Relaxed point defects in Zn2SiO4 (R-3)

Each is one defect in a periodic cell, named by the atoms that it adds and removes. Nearby atoms may have rearranged, and its site needn't be the most stable one. Unless it was free, the lattice is the bulk crystal's, which may come from another functional.

Zn in place of one O atom (O47Si12Zn25, charge +1, atomic moments summing to 0.6 μB), loosely relaxed in r2SCAN:
84
Lattice="6.9721 4.0253 -6.1916 -6.9721 4.0253 -6.1916 0 8.0506 6.1916" pbc="T T T"
O -2.26 6.69 -10.064
O 2.275 6.696 -10.026
Zn -1.143 10.593 -8.752
Zn -1.651 5.731 -8.503
Zn 2.899 7.585 -8.434
Zn 1.646 10.303 -7.073
Zn -2.857 8.308 -6.95
Zn 1.065 5.399 -6.906
O -0.314 10.501 -6.879
O -2.12 6.47 -6.735
O 2.233 6.968 -6.722
O -2.252 4.049 -5.506
O 4.396 7.93 -5.493
O 2.209 9.334 -5.472
Si -1.21 10.596 -5.501
O -2.125 11.949 -5.467
Zn -4.151 3.588 -5.43
Si -1.724 5.575 -5.433
Si 2.774 7.796 -5.418
O -2.303 9.366 -5.43
Zn -1.541 13.795 -5.406
O -0.102 5.544 -5.283
O 0.396 13.586 -5.269
O 4.645 4.946 -5.202
O -4.777 5.472 -5.225
Zn 5.793 6.529 -5.205
O -2.482 6.238 -4.064
O -0.324 10.513 -4.13
O 2.281 7.094 -4.031
Si 4.115 4.191 -3.859
Si -4.191 6.228 -3.922
O -4.644 7.779 -3.889
Zn 1.604 10.297 -3.902
O 2.185 12.144 -3.864
Si 1.245 13.471 -3.874
O 2.49 4.057 -3.83
Zn 1.186 5.487 -3.806
Zn -3.358 9.204 -3.807
O 4.858 10.491 -3.674
O -4.461 10.973 -3.659
O -0.254 2.482 -3.59
O 4.643 4.982 -2.52
O -4.56 5.483 -2.532
O 0.286 13.513 -2.539
Si -1.206 2.485 -2.251
O -2.145 3.818 -2.294
Zn -1.617 5.665 -2.27
Zn 2.767 7.778 -2.277
O 4.67 8.187 -2.263
Si 5.321 9.668 -2.326
Zn -1.105 10.571 -2.334
Si -4.051 11.85 -2.289
O -2.44 12.001 -2.3
O 0.307 5.526 -2.053
O -2.366 9.056 -2.146
O 2.017 9.587 -2.127
O 5.06 10.529 -0.978
O -4.646 11.05 -1.006
O -0.354 2.389 -0.859
O -4.486 8.047 -0.852
Zn -5.804 9.47 -0.889
O -2.198 6.764 -0.8
Si -2.865 8.262 -0.812
Si 1.628 10.401 -0.771
Zn 4.17 12.284 -0.758
Zn 1.586 2.239 -0.722
O 2.156 4.116 -0.696
Si 1.211 5.443 -0.693
O 2.197 6.748 -0.71
O 0.004 10.604 -0.746
O 2.26 11.905 -0.743
O -2.403 9.047 0.55
O 2.113 9.581 0.563
O 0.264 5.447 0.691
Zn -1.823 5.67 0.737
Zn 2.925 7.816 0.732
Zn -1.118 10.516 0.839
Zn 0.384 3.948 2.207
Zn 0.441 6.984 2.184
Zn -2.856 8.315 2.311
Zn 1.686 10.328 2.331
O 0.009 5.442 3.663
O -2.249 9.273 3.88
O 2.261 9.314 3.888

Zn in place of one O atom (O47Si12Zn25, charge -1, atomic moments summing to 0.6 μB), loosely relaxed in r2SCAN:
84
Lattice="6.9721 4.0253 -6.1916 -6.9721 4.0253 -6.1916 0 8.0506 6.1916" pbc="T T T"
O -2.251 6.761 -10.051
O -0.056 10.794 -10.08
O 2.274 6.725 -9.998
Zn -1.657 5.768 -8.483
Zn -1.173 10.678 -8.49
Zn 2.744 7.861 -8.417
Zn 0.123 8.088 -7.92
Zn 1.801 10.189 -7.444
Zn 1.168 5.437 -6.997
Zn -2.807 8.343 -7.018
O -0.215 10.674 -6.768
O -2.178 6.474 -6.714
O 2.53 6.813 -6.668
O 2.21 9.328 -5.602
O -2.197 9.349 -5.469
Si -1.186 10.645 -5.451
O -2.308 4.179 -5.379
O -0.015 5.455 -5.445
Si -1.642 5.665 -5.395
Zn 5.759 6.58 -5.42
Si 2.864 7.829 -5.434
O 4.48 8.036 -5.361
O -2.158 11.963 -5.414
Zn -1.565 13.819 -5.401
Zn -4.228 3.818 -5.334
O 4.665 4.966 -5.254
O 0.376 13.619 -5.242
O -5.016 5.602 -5.07
O 2.287 7.174 -4.051
O -0.322 10.544 -4.073
O -1.981 6.502 -4.04
O -4.658 8.002 -3.97
Zn 1.622 10.306 -4.022
O 2.475 4.077 -3.947
Si 4.096 4.255 -3.909
Zn 1.205 5.548 -3.917
Zn -2.745 8.305 -3.917
O 2.22 12.161 -3.924
Si 1.268 13.481 -3.885
O -0.299 2.535 -3.661
Si -5.392 6.543 -3.749
O 4.962 10.571 -3.652
O -4.649 11.154 -3.635
O 4.504 5.143 -2.592
O 0.281 13.404 -2.574
Si -1.252 2.559 -2.324
O -2.222 3.871 -2.329
Zn -1.575 5.697 -2.311
Zn 2.813 7.854 -2.314
O 4.707 8.27 -2.298
Si 5.398 9.746 -2.305
Zn -1.199 10.623 -2.341
Si -4.141 11.916 -2.274
O -2.515 12.058 -2.306
O 0.376 5.579 -2.152
O -2.302 9.005 -2.152
O 1.949 9.604 -2.188
O -0.342 2.51 -0.97
O 4.999 10.559 -0.952
O -4.65 11.15 -0.926
O 2.208 4.173 -0.785
Si 1.274 5.509 -0.793
O -2.156 6.739 -0.785
O 2.295 6.791 -0.771
O -4.426 8.026 -0.815
Si -2.813 8.238 -0.805
Zn -5.71 9.468 -0.788
Si 1.578 10.4 -0.814
O -0.041 10.644 -0.778
O 2.264 11.875 -0.8
Zn 4.143 12.327 -0.799
Zn 1.598 2.328 -0.673
O 0.317 5.577 0.535
O -2.332 9.05 0.536
O 2.019 9.563 0.531
Zn -1.634 5.742 0.789
Zn 2.874 7.793 0.793
Zn -1.188 10.64 0.783
Zn 1.177 5.541 2.298
Zn -2.823 8.329 2.29
Zn 1.653 10.36 2.31
O -2.223 9.296 3.848
O 0.049 5.506 3.875
O 2.22 9.414 3.923

Zn in place of one O atom (O47Si12Zn25, charge -3, atomic moments summing to 0.5 μB), loosely relaxed in r2SCAN:
84
Lattice="6.9721 4.0253 -6.1916 -6.9721 4.0253 -6.1916 0 8.0506 6.1916" pbc="T T T"
O 2.483 6.564 -9.996
O -2.299 6.669 -10.043
Zn 0.917 9.113 -9.433
Zn -1.583 5.771 -8.488
Zn -0.96 10.319 -8.519
Zn 2.711 7.883 -8.4
Zn 1.645 10.067 -7.235
Zn 1.178 5.398 -6.937
Zn -3.051 8.13 -6.841
O -1.745 6.583 -6.739
O 2.456 6.833 -6.647
O -0.261 10.625 -6.609
O -4.232 6.408 -5.741
O -2.39 4.255 -5.378
O 0.04 5.269 -5.352
Si -1.564 5.665 -5.396
Si 2.905 7.763 -5.385
O 4.525 7.932 -5.384
O -2.321 9.326 -5.445
O 2.225 9.251 -5.432
Si -1.278 10.587 -5.371
Zn -1.506 13.763 -5.36
O -2.186 11.944 -5.285
O 4.602 4.914 -5.157
Zn 5.857 6.425 -5.196
O 0.422 13.612 -5.195
Zn -4.449 4.181 -5.136
Si -5.197 6.837 -4.455
O -1.862 6.516 -4.037
O 2.412 7.073 -3.989
O -0.445 10.405 -3.964
O 2.415 4.022 -3.915
Zn 1.504 10.224 -3.938
O 2.153 12.044 -3.876
Si 4.045 4.165 -3.807
Zn 1.206 5.55 -3.813
Zn -2.583 8.311 -3.821
Si 1.34 13.463 -3.848
O -0.431 2.425 -3.658
O -4.473 8.113 -3.711
O 4.957 10.428 -3.611
O -4.628 11.137 -3.532
O 0.347 13.477 -2.532
O 4.434 4.918 -2.425
Si -1.37 2.42 -2.304
O -2.23 3.801 -2.267
Zn -1.669 5.644 -2.304
Zn 3.022 7.883 -2.33
O 4.931 8.098 -2.296
Si 5.482 9.633 -2.272
O 0.268 5.951 -2.152
Zn -1.286 10.62 -2.234
Si -4.17 11.978 -2.2
O -2.532 12.097 -2.199
O 1.929 9.535 -2.134
O -2.26 8.938 -2.016
O -0.464 2.224 -0.981
Zn 1.403 2.573 -0.96
O 1.991 4.429 -0.994
O 4.98 10.427 -0.928
Si 1.21 5.831 -0.824
O 2.383 6.954 -0.779
O -4.474 7.969 -0.754
Si 1.537 10.352 -0.779
O -4.696 11.3 -0.81
O 2.255 11.812 -0.777
O -2.271 6.608 -0.728
Si -2.857 8.13 -0.73
Zn -5.61 9.537 -0.742
O -0.08 10.621 -0.713
Zn 4.155 12.218 -0.712
O 0.344 6.09 0.537
O -2.344 8.929 0.609
O 1.973 9.53 0.565
Zn -1.548 5.616 0.812
Zn -1.378 10.648 0.797
Zn 2.845 7.791 0.901
O 0.392 3.556 1.245
Zn 1.163 5.499 2.259
Zn -2.885 8.165 2.325
Zn 1.519 10.345 2.265
O 2.204 9.467 3.847
O 0.134 5.566 3.923
O -2.368 9.184 3.875

Zn in place of one Si atom (O48Si11Zn25, charge -2), loosely relaxed in r2SCAN:
84
Lattice="6.9721 4.0253 -6.1916 -6.9721 4.0253 -6.1916 0 8.0506 6.1916" pbc="T T T"
O 2.318 6.686 -10.05
O -2.228 6.759 -10.054
Zn -1.68 5.754 -8.491
Zn 2.825 7.708 -8.477
Zn -1.161 10.68 -8.514
Zn 1.162 5.389 -6.992
Zn 1.722 10.368 -7
Zn -2.933 8.34 -6.929
O -0.227 10.697 -6.754
O -2.025 6.553 -6.744
O 2.319 6.945 -6.723
O 4.423 7.984 -5.478
O -2.122 9.324 -5.487
Zn -4.217 3.801 -5.42
O -2.298 4.23 -5.435
O -5.371 5.256 -5.404
O 0.024 5.401 -5.435
Si -1.59 5.7 -5.41
Zn 5.866 6.584 -5.355
Si 2.814 7.8 -5.417
O 2.155 9.298 -5.399
Si -1.201 10.659 -5.444
O -2.206 11.948 -5.43
Zn -1.589 13.793 -5.396
O 4.653 5.009 -5.202
O 0.355 13.598 -5.235
O -4.483 8.108 -4.151
O -1.898 6.533 -4.058
O -0.345 10.602 -4.056
O 2.33 7.061 -4.042
O 2.504 4.082 -3.895
Si 4.129 4.259 -3.858
Zn -5.262 6.381 -3.864
Zn -2.684 8.339 -3.866
Zn 1.579 10.322 -3.886
O 2.175 12.161 -3.856
Si 1.251 13.506 -3.88
Zn 1.151 5.5 -3.844
O 6.833 7.065 -3.826
O -0.268 2.475 -3.665
O -4.699 11.105 -3.674
O 4.859 10.529 -3.63
O 0.285 13.557 -2.551
O 4.621 5.039 -2.505
O -2.191 3.83 -2.426
Si -4.129 11.867 -2.354
O -2.497 12.045 -2.394
Si -1.234 2.534 -2.337
O -4.496 5.527 -2.317
Zn -1.819 5.714 -2.288
Zn 2.791 7.809 -2.312
Si 5.347 9.738 -2.278
Zn -1.193 10.627 -2.302
O 4.656 8.267 -2.22
O 0.241 5.592 -2.144
O -2.212 8.988 -2.081
O 1.915 9.558 -2.131
O -0.378 2.522 -0.976
O -4.536 11.056 -1.011
O 2.118 4.149 -0.906
O 4.964 10.563 -0.924
Si 1.174 5.482 -0.811
O 2.235 6.743 -0.793
Zn -5.748 9.551 -0.807
Si 1.592 10.396 -0.775
O 2.3 11.864 -0.795
Zn 1.571 2.282 -0.741
O -2.2 6.753 -0.694
O -4.424 8.136 -0.735
Si -2.802 8.267 -0.746
O -0.021 10.691 -0.747
Zn 4.189 12.343 -0.743
O 0.259 5.559 0.531
O -2.308 9.076 0.595
O 2.04 9.554 0.55
Zn -1.666 5.675 0.829
Zn 2.812 7.715 0.783
Zn -1.191 10.684 0.812
Zn 1.115 5.292 2.312
Zn -2.856 8.319 2.309
Zn 1.689 10.355 2.313
O -0.001 5.573 3.894
O -2.225 9.276 3.862
O 2.267 9.376 3.864

Zn in place of one Si atom (O48Si11Zn25, charge -1, atomic moments summing to 0.9 μB), relaxed in r2SCAN:
84
Lattice="6.9721 4.0253 -6.1916 -6.9721 4.0253 -6.1916 0 8.0506 6.1916" pbc="T T T"
O -2.226 6.747 -10.061
O 2.308 6.689 -10.044
Zn -1.669 5.749 -8.497
Zn 2.836 7.711 -8.478
Zn -1.148 10.677 -8.527
Zn 1.157 5.402 -6.983
Zn -2.883 8.333 -6.977
Zn 1.717 10.372 -6.994
O -0.252 10.637 -6.767
O -2.027 6.543 -6.745
O 2.311 6.966 -6.731
O 4.42 8.002 -5.484
O -2.182 9.321 -5.468
Zn -4.201 3.768 -5.405
O -2.298 4.221 -5.433
O -5.323 5.278 -5.379
O 0.02 5.414 -5.418
Si -1.596 5.692 -5.41
Zn 5.799 6.586 -5.397
Si 2.809 7.816 -5.424
O 2.165 9.32 -5.41
Si -1.217 10.639 -5.446
O -2.196 11.945 -5.443
Zn -1.584 13.79 -5.404
O 4.64 4.994 -5.216
O 0.356 13.594 -5.232
O -1.942 6.519 -4.055
O -0.352 10.574 -4.066
O 2.327 7.077 -4.05
O 2.509 4.076 -3.853
Si 4.134 4.244 -3.865
Zn 1.176 5.504 -3.853
Zn -5.296 6.401 -3.889
O 6.83 7.03 -3.887
O -4.531 8.113 -3.918
Zn -2.667 8.334 -3.862
Zn 1.575 10.321 -3.88
O 2.179 12.157 -3.868
Si 1.251 13.498 -3.875
O -0.278 2.483 -3.672
O -4.685 11.122 -3.676
O 4.886 10.539 -3.639
O 4.649 5.037 -2.526
O 0.285 13.54 -2.548
O -2.188 3.846 -2.406
O -4.614 5.511 -2.369
O -2.502 12.046 -2.379
Si -1.242 2.537 -2.346
Zn -1.711 5.707 -2.289
Zn 2.799 7.813 -2.316
O 4.675 8.251 -2.27
Si 5.351 9.732 -2.291
Zn -1.187 10.634 -2.307
Si -4.129 11.88 -2.342
O 0.298 5.548 -2.125
O -2.217 8.995 -2.093
O 1.939 9.566 -2.128
O -0.377 2.513 -0.983
O -4.57 11.083 -1
O 4.953 10.543 -0.936
Zn 1.551 2.276 -0.764
O 2.149 4.138 -0.756
Si 1.211 5.483 -0.776
O 2.267 6.741 -0.791
O -4.428 8.127 -0.773
Si -2.803 8.264 -0.763
Zn -5.749 9.549 -0.791
Si 1.593 10.401 -0.775
O -0.021 10.683 -0.756
O 2.289 11.873 -0.78
Zn 4.18 12.326 -0.763
O -2.203 6.745 -0.727
O 0.276 5.588 0.555
O -2.324 9.071 0.581
O 2.038 9.559 0.553
Zn -1.671 5.697 0.816
Zn 2.83 7.747 0.773
Zn -1.19 10.668 0.797
Zn 1.119 5.423 2.322
Zn -2.855 8.318 2.303
Zn 1.676 10.358 2.307
O 0.004 5.547 3.9
O -2.241 9.287 3.857
O 2.257 9.386 3.872

Si in place of one O atom (O47Si13Zn24, charge +2), loosely relaxed in r2SCAN:
84
Lattice="6.9721 4.0253 -6.1916 -6.9721 4.0253 -6.1916 0 8.0506 6.1916" pbc="T T T"
O -2.262 6.621 -10.092
O 2.229 6.774 -10.038
O -0.018 10.213 -9.594
O -2.12 8.863 -8.672
Zn -1.653 5.662 -8.496
Zn 3.008 7.505 -8.466
Zn -0.806 11.568 -8.382
Si -0.408 8.873 -8.248
Zn 2.422 10.134 -7.429
Zn 1.121 5.483 -6.98
O -0.553 10.194 -7.004
Zn -2.976 8.205 -6.914
O -2.087 6.47 -6.755
O 2.493 6.918 -6.705
O 2.346 9.363 -5.615
O -2.136 11.891 -5.641
Si -1.348 10.474 -5.516
Zn -1.582 13.764 -5.475
Zn -4.161 3.783 -5.398
O -2.271 4.178 -5.383
O 0.009 5.489 -5.393
Si -1.619 5.671 -5.398
Si 2.925 7.833 -5.412
O -2.437 9.278 -5.404
Zn 5.789 6.501 -5.311
O 4.561 7.995 -5.308
O 0.349 13.613 -5.258
O 4.684 4.943 -5.149
O -5.04 5.526 -5.061
O -0.35 10.437 -4.241
O -2.073 6.504 -4.07
O 2.323 7.177 -4.055
Zn 1.612 10.356 -4.07
Si 4.162 4.123 -3.859
Zn 1.252 5.547 -3.899
O 2.193 12.205 -3.919
Si 1.226 13.514 -3.887
O -4.873 7.868 -3.806
Zn -2.92 8.247 -3.847
O 2.554 4.095 -3.738
O -4.665 11.141 -3.678
O -0.268 2.502 -3.609
Si -5.254 6.289 -3.635
O 0.283 13.493 -2.555
Zn -1.523 5.799 -2.352
O 4.569 8.519 -2.364
Zn -1.143 10.548 -2.415
O -2.487 11.968 -2.399
Si -1.202 2.58 -2.269
O -2.099 3.951 -2.255
Zn 2.714 7.905 -2.299
Si 5.326 9.967 -2.338
Si -4.111 11.896 -2.325
O 0.378 5.617 -2.154
O -2.307 8.98 -2.171
O 1.949 9.694 -2.217
O -4.638 11.149 -0.972
O -0.354 2.416 -0.878
O 5.079 10.737 -0.95
Si 1.242 5.516 -0.783
O -2.339 6.707 -0.808
O 2.303 6.764 -0.786
O -4.464 8.074 -0.829
Si -2.84 8.295 -0.799
Zn -5.701 9.549 -0.766
Si 1.578 10.457 -0.82
O -0.047 10.663 -0.808
Zn 1.584 2.249 -0.684
O 2.106 4.13 -0.739
O 2.249 11.941 -0.737
Zn 4.106 12.429 -0.746
O 0.282 5.585 0.548
O -2.336 9.091 0.522
O 2.046 9.606 0.517
Zn -1.664 5.779 0.777
Zn 2.859 7.819 0.752
Zn -1.129 10.646 0.795
Zn 1.173 5.568 2.277
Zn -2.865 8.455 2.291
Zn 1.688 10.362 2.319
O -1.905 6.748 2.482
O -0.036 5.386 3.879
O 2.287 9.406 3.918
O -2.35 9.451 3.883

Si in place of one O atom (O47Si13Zn24, charge +4), loosely relaxed in r2SCAN:
84
Lattice="6.9721 4.0253 -6.1916 -6.9721 4.0253 -6.1916 0 8.0506 6.1916" pbc="T T T"
O -2.274 6.688 -10.12
O 2.305 6.615 -10.03
Zn -1.712 5.65 -8.569
Zn -1.234 10.641 -8.611
Zn 2.87 7.521 -8.419
Zn -2.758 8.244 -7.063
Zn 1.673 10.289 -7.017
Zn 1.011 5.365 -6.876
O -0.263 10.575 -6.884
O -2.099 6.422 -6.796
O 2.147 6.989 -6.696
O -2.141 11.954 -5.572
Zn -4.244 3.57 -5.461
O -2.36 4.091 -5.454
O -2.228 9.321 -5.533
Si -1.209 10.618 -5.523
Si -1.779 5.597 -5.437
Si 2.737 7.726 -5.377
O 4.371 7.861 -5.448
O 2.381 9.377 -5.398
Zn -1.504 13.798 -5.425
Zn 5.851 6.589 -5.259
O 0.411 13.518 -5.276
O 4.759 4.969 -5.23
O -4.955 5.421 -5.167
O -0.169 5.53 -5.214
O -2.635 6.396 -4.138
O -0.366 10.512 -4.134
O 2.183 7.118 -3.984
Si 4.17 4.215 -3.91
Si -4.319 6.148 -3.894
Zn -2.759 8.537 -3.925
O 2.189 12.095 -3.866
Si 1.225 13.42 -3.859
O 2.542 4.145 -3.84
Zn 1.135 5.474 -3.75
O -4.841 7.74 -3.836
Zn 1.527 10.283 -3.849
O -0.239 2.408 -3.62
O 4.741 4.994 -2.575
O -4.576 5.446 -2.475
O 4.639 8.262 -2.481
O -2.605 11.943 -2.49
O 0.252 13.453 -2.54
O -2.168 3.785 -2.368
Si 5.441 9.651 -2.4
Si -1.177 2.48 -2.275
Zn -1.182 10.637 -2.334
Si -4.221 11.94 -2.348
Zn 2.7 7.803 -2.237
O -2.275 8.972 -2.17
O 2.013 9.611 -2.099
Zn -1.562 5.516 -1.993
O 0.357 5.428 -1.917
O 5.298 10.512 -1.062
O -4.777 11.104 -1.064
O -0.334 2.484 -0.879
O -4.403 8.01 -0.853
Si -2.791 8.26 -0.799
Zn -5.694 9.424 -0.826
Si 1.601 10.452 -0.762
O -0.018 10.746 -0.789
Zn 4.231 12.235 -0.751
Zn 1.586 2.257 -0.692
O -2.108 6.768 -0.685
O 2.211 6.763 -0.658
O 2.313 11.923 -0.717
O 2.284 4.083 -0.602
Si 1.347 5.393 -0.626
O -2.345 9.098 0.532
O 1.986 9.591 0.577
Zn 2.93 7.882 0.766
Zn -1.107 10.643 0.819
O 0.502 5.332 0.891
Zn -2.485 5.742 0.878
Si 0.533 4.143 2.123
Zn 0.231 7.045 2.123
Zn -2.949 8.581 2.297
Zn 1.741 10.428 2.337
O -1.681 6.639 2.452
O 2.052 7.309 2.461
O 0.118 5.137 3.494
O -2.187 9.241 3.902
O 2.285 9.466 3.938

Si in place of one O atom (O47Si13Zn24, charge +6), loosely relaxed in r2SCAN:
84
Lattice="6.9721 4.0253 -6.1916 -6.9721 4.0253 -6.1916 0 8.0506 6.1916" pbc="T T T"
O -2.181 6.721 -10.053
O 2.042 6.81 -10.011
O -0.231 10.641 -10.01
O 1.761 9.37 -8.675
Zn -1.6 5.932 -8.418
Zn 2.872 7.572 -8.446
Zn 1.235 5.289 -7.014
Zn 0.984 9.635 -6.963
Zn -2.996 8.258 -6.946
O -1.884 6.714 -6.66
O 2.142 7.058 -6.72
O -0.86 10.003 -6.692
O 0.098 5.351 -5.473
Zn 5.546 6.561 -5.455
O 2.151 9.437 -5.509
Si 2.648 7.868 -5.397
Zn -1.553 13.774 -5.38
Zn -4.096 3.796 -5.262
Si -1.447 5.848 -5.337
O 0.37 13.416 -5.314
O -2.311 4.468 -5.189
O 4.487 4.964 -5.223
O -5.16 5.502 -5.216
O 4.26 7.986 -5.247
Si -1.428 10.412 -5.228
O -2.131 11.856 -5.181
O -2.654 9.301 -4.768
O -0.262 10.174 -4.09
O -1.469 6.813 -3.982
O 1.83 7.311 -4.04
O 2.305 12.223 -3.993
O 2.428 3.901 -3.876
Si 4.037 4.147 -3.891
Zn 1.181 5.322 -3.873
Zn 1.838 10.424 -3.857
Si 1.236 13.442 -3.93
Si -5.844 5.824 -3.847
O -0.406 2.511 -3.659
O 4.934 10.565 -3.667
Zn -0.075 8.157 -3.631
O -4.266 10.716 -3.379
Si -3.23 9.366 -3.228
O 0.24 13.199 -2.616
O 4.415 4.974 -2.523
Zn -0.771 11.204 -2.375
Si -1.328 2.571 -2.31
O -2.237 3.94 -2.264
Zn -1.578 5.722 -2.334
Zn 5.449 6.579 -2.311
Zn 2.714 7.766 -2.301
O 4.581 8.267 -2.255
O -1.874 9.246 -2.255
Si 5.314 9.726 -2.303
O 1.681 9.439 -2.17
O -2.436 12.171 -2.175
O 0.394 5.618 -2.112
O -4.032 8.465 -2.069
Si -4.019 11.914 -2.121
Si -2.64 8.38 -0.99
O -0.462 2.476 -0.934
O 5.018 10.514 -0.922
O 2.316 11.741 -0.909
Zn 1.445 2.263 -0.83
O -2.231 6.837 -0.849
Zn -5.845 9.733 -0.822
Si 1.528 10.33 -0.772
O -4.519 11.108 -0.811
Zn 4.18 12.268 -0.808
Si 1.236 5.477 -0.73
O 2.404 6.643 -0.73
O -0.05 10.715 -0.672
O 2.075 4.082 -0.553
O -2.528 9.2 0.391
O 0.199 5.68 0.54
O 1.969 9.454 0.543
Zn 2.983 7.869 0.609
Zn -1.865 5.722 0.722
Zn -1.276 10.844 0.791
Zn -2.726 8.396 2.215
Zn 0.781 5.967 2.261
Zn 1.511 10.252 2.282
O 2.07 9.21 3.841
O -2.415 9.394 3.849
O -0.008 5.445 3.855

Si in place of one O atom (O47Si13Zn24, charge -2), loosely relaxed in r2SCAN:
84
Lattice="6.9721 4.0253 -6.1916 -6.9721 4.0253 -6.1916 0 8.0506 6.1916" pbc="T T T"
O -2.25 6.777 -10.004
Si 0.886 8.863 -8.766
Zn -1.604 5.755 -8.492
Zn -0.896 10.574 -8.512
Zn 2.8 7.737 -8.44
Zn 1.575 10.274 -7.082
Zn 1.195 5.416 -6.995
Zn -2.793 8.4 -7.006
O -2.007 6.578 -6.744
O 2.51 6.796 -6.634
O -0.322 10.983 -6.563
Zn 5.684 6.591 -5.475
O -2.32 4.243 -5.42
O 0.025 5.414 -5.44
O -4.956 5.708 -5.412
Si -1.591 5.7 -5.422
Si 2.833 7.805 -5.394
O 4.435 8.072 -5.438
O 2.113 9.266 -5.417
O -2.251 9.397 -5.434
Zn -1.571 13.818 -5.356
Zn -4.285 3.885 -5.291
Si -1.3 10.741 -5.318
O 4.659 4.956 -5.242
O -2.302 12.027 -5.189
O 0.367 13.661 -5.199
O -1.903 6.522 -4.051
Si -5.531 6.453 -4.036
O 2.367 7.09 -4
O 2.478 4.068 -3.927
Si 4.104 4.27 -3.868
Zn 1.205 5.54 -3.891
Zn -2.753 8.284 -3.904
Zn 1.493 10.235 -3.886
O -0.433 10.533 -3.949
O 2.145 12.051 -3.877
Si 1.308 13.455 -3.886
O 2.523 14.551 -3.941
O -4.605 7.825 -3.83
O -0.338 2.507 -3.697
O 4.939 10.533 -3.616
O -4.634 11.001 -3.583
O 4.487 5.176 -2.568
O 0.337 13.485 -2.556
Si -1.281 2.515 -2.359
O -2.225 3.841 -2.364
Zn -1.608 5.677 -2.315
Zn 2.958 7.819 -2.302
O 4.837 8.183 -2.307
Si 5.426 9.7 -2.286
Si -4.166 11.865 -2.271
Zn -1.293 10.602 -2.238
O -2.542 12.077 -2.235
O 0.354 5.6 -2.14
O -2.347 8.964 -2.113
O 1.933 9.509 -2.121
O -0.373 2.491 -1.02
Zn 1.572 2.402 -0.915
O 4.968 10.489 -0.929
O -4.666 11.153 -0.896
O 2.206 4.228 -0.798
Si 1.274 5.566 -0.794
O -2.202 6.682 -0.775
O 2.314 6.822 -0.774
Si -2.84 8.187 -0.769
Si 1.554 10.356 -0.788
O 2.263 11.822 -0.79
Zn 4.148 12.267 -0.778
O -4.454 8.021 -0.714
Zn -5.725 9.48 -0.747
O -0.059 10.635 -0.748
O 0.344 5.691 0.54
O -2.295 8.977 0.561
O 1.971 9.53 0.559
Zn -1.605 5.734 0.827
Zn -1.28 10.653 0.775
Zn 2.755 7.751 0.868
O -0.031 3.218 1.974
Zn 1.153 5.321 2.305
Zn -2.905 8.291 2.299
Zn 1.619 10.38 2.267
O 2.176 9.35 3.804
O 0.079 5.572 3.905
O -2.244 9.249 3.857

Si in place of one O atom (O47Si13Zn24, charge +3, atomic moments summing to 0.6 μB), loosely relaxed in r2SCAN:
84
Lattice="6.9721 4.0253 -6.1916 -6.9721 4.0253 -6.1916 0 8.0506 6.1916" pbc="T T T"
O -2.249 6.671 -10.085
O 2.27 6.688 -10.015
Zn -1.251 10.599 -8.56
Zn -1.652 5.68 -8.523
Zn 2.878 7.578 -8.419
Zn -2.78 8.261 -6.953
Zn 1.654 10.282 -7.021
Zn 1.057 5.356 -6.87
O -2.116 6.434 -6.752
O -0.295 10.483 -6.838
O 2.166 6.992 -6.703
O -2.312 4.061 -5.472
Si -1.215 10.587 -5.464
O -2.112 11.95 -5.501
Zn -4.199 3.584 -5.439
Si -1.76 5.578 -5.416
Si 2.748 7.732 -5.379
O 4.381 7.845 -5.426
O -2.324 9.365 -5.422
O 2.373 9.367 -5.421
Zn -1.51 13.795 -5.418
O 4.775 4.948 -5.196
O -4.876 5.475 -5.217
O -0.141 5.525 -5.232
Zn 5.871 6.576 -5.246
O 0.409 13.54 -5.249
O -2.583 6.294 -4.074
O -0.326 10.49 -4.108
O 2.196 7.099 -3.994
Si 4.175 4.189 -3.878
Si -4.271 6.2 -3.919
O -4.86 7.789 -3.879
Zn 1.587 10.317 -3.87
O 2.224 12.136 -3.865
O 2.546 4.103 -3.844
Zn 1.155 5.449 -3.765
Zn -3.396 9.237 -3.822
Si 1.256 13.45 -3.848
O 5.011 10.558 -3.72
O -4.564 10.971 -3.688
O -0.244 2.531 -3.601
O 4.716 4.955 -2.524
O -4.628 5.496 -2.517
O 0.292 13.46 -2.519
O 4.644 8.194 -2.373
Si 5.382 9.632 -2.418
Si -1.19 2.527 -2.256
O -2.17 3.837 -2.289
Zn 2.701 7.786 -2.252
Zn -1.115 10.568 -2.308
Si -4.099 11.836 -2.322
O -2.487 11.962 -2.337
Zn -1.61 5.668 -2.248
O -2.397 9.05 -2.189
O 2.046 9.608 -2.113
O 0.312 5.461 -1.968
O 5.307 10.497 -1.061
O -4.713 11.06 -1.028
O -0.316 2.464 -0.874
O -4.479 8.024 -0.881
Zn 1.614 2.205 -0.779
O -2.176 6.787 -0.791
Si -2.861 8.283 -0.83
Zn -5.758 9.452 -0.821
Si 1.652 10.428 -0.759
Zn 4.273 12.244 -0.753
O 2.24 4.066 -0.692
Si 1.295 5.377 -0.677
O 2.196 6.734 -0.676
O 0.03 10.675 -0.75
O 2.345 11.907 -0.713
O -2.406 9.086 0.52
O 2.097 9.578 0.572
Zn 2.948 7.839 0.742
O 0.472 5.308 0.839
Zn -2.399 5.726 0.762
Zn -1.117 10.57 0.826
Zn 0.359 7.272 1.934
Si 0.479 4.164 2.097
Zn -2.842 8.414 2.31
Zn 1.709 10.394 2.318
O 0.063 5.151 3.448
O 2.235 9.305 3.837
O -2.191 9.277 3.897
